Relaxed structures from a DFT study of the aqueous half-reaction [RuF2(OH)3(H2O)]⁻ + e⁻ ⇌ [RuF2(OH)3(H2O)]²⁻

They can include metastable forms and fragments. Learned potentials proposed many of the starting structures.

A dissolved species (2 F, 5 H, 4 O and 1 Ru atoms, charge -2, doublet), relaxed in B3LYP-D4 in a continuum of water:
12
pbc="F F F"
Ru -0.173 -0.191 -0.004
F -1.931 0.772 -0.468
F -1 -1.891 -0.83
O 1.519 -1.195 0.37
O -0.856 -0.693 1.87
O 0.574 1.515 0.715
O 0.614 0.328 -2.001
H -1.747 -0.323 1.952
H -0.102 0.629 -2.584
H 1.467 -1.571 1.263
H 0.41 1.537 1.671
H 1.225 1.082 -1.955

A dissolved species (2 F, 5 H, 4 O and 1 Ru atoms, charge -2, doublet), relaxed in B3LYP-D4 in a continuum of water:
12
pbc="F F F"
Ru -0.21 0.056 0.144
F -0.933 1.775 -0.725
F -2.133 -0.307 0.804
O 0.272 1.042 1.884
O -0.708 -1.043 -1.703
O 1.603 0.452 -0.592
O 0.403 -1.658 0.978
H 0.74 -1.471 1.868
H 0.014 1.967 1.766
H 0.088 -1.252 -2.221
H 2.108 0.923 0.09
H -1.243 -0.485 -2.292

A dissolved species (2 F, 5 H, 4 O and 1 Ru atoms, charge -2, doublet), relaxed in B3LYP-D4 in a continuum of water:
12
pbc="F F F"
Ru -0.017 -0.055 -0.11
F -0.983 1.417 -1.119
F 0.941 -1.523 0.905
O -0.761 0.85 1.759
O 0.649 -0.886 -1.866
O -1.699 -1.187 -0.165
O 1.63 1.116 0.034
H 2.248 0.877 -0.674
H -0.074 1.379 2.197
H -1.629 -1.804 -0.91
H 1.165 -1.667 -1.613
H -1.47 1.484 1.563

A dissolved species (2 F, 5 H, 4 O and 1 Ru atoms, charge -2, doublet), relaxed in B3LYP-D4 in a continuum of water:
12
pbc="F F F"
Ru 0.052 -0.238 0.075
F 1.007 -1.985 -0.42
F 0.131 -0.604 2.111
O 1.824 0.753 0.235
O -0.053 0.175 -1.884
O -1.747 -1.19 0.026
O -0.978 1.592 0.587
H 2.539 0.162 -0.047
H -0.451 2.381 0.376
H -1.596 -2.103 -0.262
H 0.366 -0.565 -2.35
H -1.093 1.624 1.552

A dissolved species (2 F, 5 H, 4 O and 1 Ru atoms, charge -2, doublet), relaxed in B3LYP-D4 in a continuum of water:
12
pbc="F F F"
Ru 0.054 -0.278 0.161
F 0.974 -2.026 -0.396
F 0.038 -0.841 2.154
O 1.842 0.643 0.486
O 0.051 0.307 -1.756
O -1.773 -1.151 -0.057
O -0.931 1.566 0.727
H 2.558 0.025 0.277
H -1.326 2.013 -0.04
H -1.637 -2.062 -0.36
H 0.447 -0.405 -2.281
H -0.296 2.209 1.086

A dissolved species (2 F, 5 H, 4 O and 1 Ru atoms, charge -2, doublet), relaxed in B3LYP-D4 in a continuum of water:
12
pbc="F F F"
Ru -0.042 -0.016 0.175
F 0.674 -0.996 1.803
F -0.754 0.961 -1.451
O -1.881 0.142 1.079
O -0.541 -1.787 -0.673
O 0.544 1.754 0.974
O 1.955 -0.204 -0.748
H -2.453 0.605 0.45
H -1.457 -1.998 -0.435
H -0.202 2.126 1.47
H 2.052 -1.054 -1.209
H 2.104 0.466 -1.435

A dissolved species (2 F, 1 H, 2 O and 1 Ru atoms, charge -2, quartet), relaxed in B3LYP-D4 in a continuum of water:
6
pbc="F F F"
Ru 0.013 -0.126 -0.372
F -1.397 -1.595 -0.159
F 0.156 -0.703 -2.288
O -0.293 0.263 1.54
O 1.255 1.166 -0.564
H 0.265 0.995 1.843

A dissolved species (2 F, 3 H, 3 O and 1 Ru atoms, charge -2, quartet), relaxed in B3LYP-D4 in a continuum of water:
9
pbc="F F F"
Ru -0.203 -0.386 0.043
F 1.424 -0.765 1.447
F -1.266 -2.03 0.629
O 0.55 -1.493 -1.461
O 0.572 1.229 -0.813
O -1.344 0.697 1.298
H 1.106 -0.941 -2.033
H 0.318 2.042 -0.348
H -1.157 1.647 1.239

A dissolved species (2 F, 3 H, 3 O and 1 Ru atoms, charge -2, quartet), relaxed in B3LYP-D4 in a continuum of water:
9
pbc="F F F"
Ru -0.343 0.08 0.367
F -2.149 -0.305 1.239
F -0.488 -1.35 -1.407
O 0.444 -1.242 1.617
O -1.206 1.614 -0.546
O 1.433 0.503 -0.43
H 1.4 -1.335 1.484
H -0.577 2.096 -1.104
H 1.485 -0.062 -1.22

A dissolved species (2 F, 3 H, 3 O and 1 Ru atoms, charge -2, quartet), relaxed in B3LYP-D4 in a continuum of water:
9
pbc="F F F"
Ru -0.039 0.101 -0.241
F 0.085 0.249 -2.273
F -1.316 -1.667 -0.299
O 0.057 0.292 1.735
O 1.714 -0.883 -0.229
O -1.54 1.443 -0.266
H 2.003 -1.022 -1.144
H -1.775 1.701 0.639
H 0.811 -0.213 2.078

A dissolved species (2 F, 3 H, 3 O and 1 Ru atoms, charge -2, quartet), relaxed in B3LYP-D4 in a continuum of water:
9
pbc="F F F"
Ru -0.109 -0.024 0.071
F 1.096 -1.637 -0.77
F 0.096 -0.681 1.987
O 1.399 1.284 0.323
O -0.557 0.887 -1.639
O -1.878 -0.979 -0.052
H 1.829 1.119 1.176
H -1.996 -1.523 0.742
H 0.118 1.555 -1.838

A dissolved species with 12 outer waters (2 F, 29 H, 16 O and 1 Ru atoms, charge -2, doublet), relaxed in B3LYP-D4 in a continuum of water:
48
pbc="F F F"
Ru -0.096 0.04 0.144
F -0.468 1.818 -0.846
F -2.044 0.217 0.835
O 0.573 1.069 1.813
O -0.742 -1.072 -1.615
O 1.751 -0.02 -0.593
O 0.086 -1.698 1.096
H 0.462 -1.561 1.987
H -0.096 1.728 2.066
H 0.054 -1.467 -2.056
H 2.396 0.31 0.056
H -1.162 -0.438 -2.25
O 3.18 3.488 -0.706
H 3.218 2.902 0.086
H 2.953 2.875 -1.443
O 1.69 -2.115 -2.251
H 1.515 -2.855 -1.625
H 1.924 -1.362 -1.647
O -3.952 -0.179 -0.959
H -3.786 -1.131 -1.127
H -3.294 0.022 -0.249
O 0.971 -3.849 -0.188
H 0.169 -4.345 -0.414
H 0.641 -3.051 0.322
O 3.042 1.747 1.427
H 3.52 1.75 2.268
H 2.069 1.564 1.649
O -2.077 2.44 2.265
H -2.153 1.596 1.755
H -2.398 2.224 3.152
O 0.495 4.214 -0.183
H 0.099 3.337 -0.394
H 1.452 4.074 -0.358
O 2.324 1.623 -2.62
H 3.038 1.192 -3.112
H 2.074 0.972 -1.904
O -2.181 -3.066 1.49
H -1.334 -2.548 1.367
H -1.895 -3.954 1.751
O 1.062 -0.702 3.67
H 0.298 -0.759 4.261
H 0.842 0.046 3.027
O -2.106 0.967 -2.762
H -2.873 0.647 -2.233
H -1.554 1.455 -2.105
O -2.876 -2.83 -1.189
H -2.732 -3.009 -0.231
H -2.079 -2.307 -1.428

A dissolved species with 12 outer waters (2 F, 29 H, 16 O and 1 Ru atoms, charge -2, doublet), relaxed in B3LYP-D4 in a continuum of water:
48
pbc="F F F"
Ru -0.367 -0.242 0.394
F -1.536 1.306 -0.355
F -2.068 -0.953 1.288
O 0.078 0.827 2.098
O -0.802 -1.434 -1.349
O 1.246 0.484 -0.553
O 0.683 -1.776 1.139
H 0.596 -1.778 2.11
H -0.541 1.57 2.186
H 0.003 -1.535 -1.903
H 1.894 0.816 0.085
H -1.539 -1.128 -1.938
O 2.676 1.065 2.607
H 3.025 0.309 2.082
H 1.692 1.052 2.408
O 3.335 -1.261 1.174
H 3.617 -1.086 0.264
H 2.359 -1.456 1.101
O 1.866 -1.612 -2.173
H 1.81 -0.846 -1.547
H 1.873 -2.407 -1.596
O 1.514 -3.771 -0.373
H 1.131 -3.089 0.253
H 0.751 -4.267 -0.703
O -2.118 2.869 1.683
H -1.944 2.336 0.867
H -1.746 3.743 1.493
O -2.76 1.527 -4.242
H -2.154 2.038 -3.634
H -3.588 2.032 -4.26
O 0.133 -1.052 3.976
H 0.97 -0.857 4.443
H 0.039 -0.289 3.335
O 1.457 1.832 -2.829
H 2.145 2.5 -2.697
H 1.401 1.338 -1.958
O -4.194 -0.935 -0.293
H -3.402 -0.94 0.3
H -3.82 -0.853 -1.194
O 2.664 -0.196 5.021
H 2.56 0.46 5.726
H 2.718 0.334 4.181
O -1.118 2.757 -2.512
H -1.298 2.234 -1.691
H -0.184 2.521 -2.725
O -2.946 -0.773 -2.844
H -3.186 -1.479 -3.463
H -2.922 0.064 -3.383
